Relaxed crystal structures

SrCu2O2 (I4/mmm), relaxed in r2SCAN:
{"group": "I4/mmm", "cell": {"a": 8.225, "c": 7.407}, "sites": [["Sr", "4d", 0, 0.5, 0.25], ["Cu", "8h", 0.1569, 0.1569, 0], ["O", "8i", 0.3116, 0, 0]]}

Sr3Cu2O4 (Amm2), relaxed in r2SCAN:
{"group": "Amm2", "cell": {"a": 5.078, "b": 5.14, "c": 12.49}, "sites": [["Cu", "2a", 0, 0, 0], ["Cu", "2b", 0.5, 0, 0.4785], ["O", "2a", 0, 0, 0.1483], ["O", "2a", 0, 0, 0.8583], ["O", "2b", 0.5, 0, 0.3349], ["O", "2b", 0.5, 0, 0.6221], ["Sr", "2a", 0, 0, 0.3518], ["Sr", "2a", 0, 0, 0.6711], ["Sr", "2b", 0.5, 0, 0.1477]]}
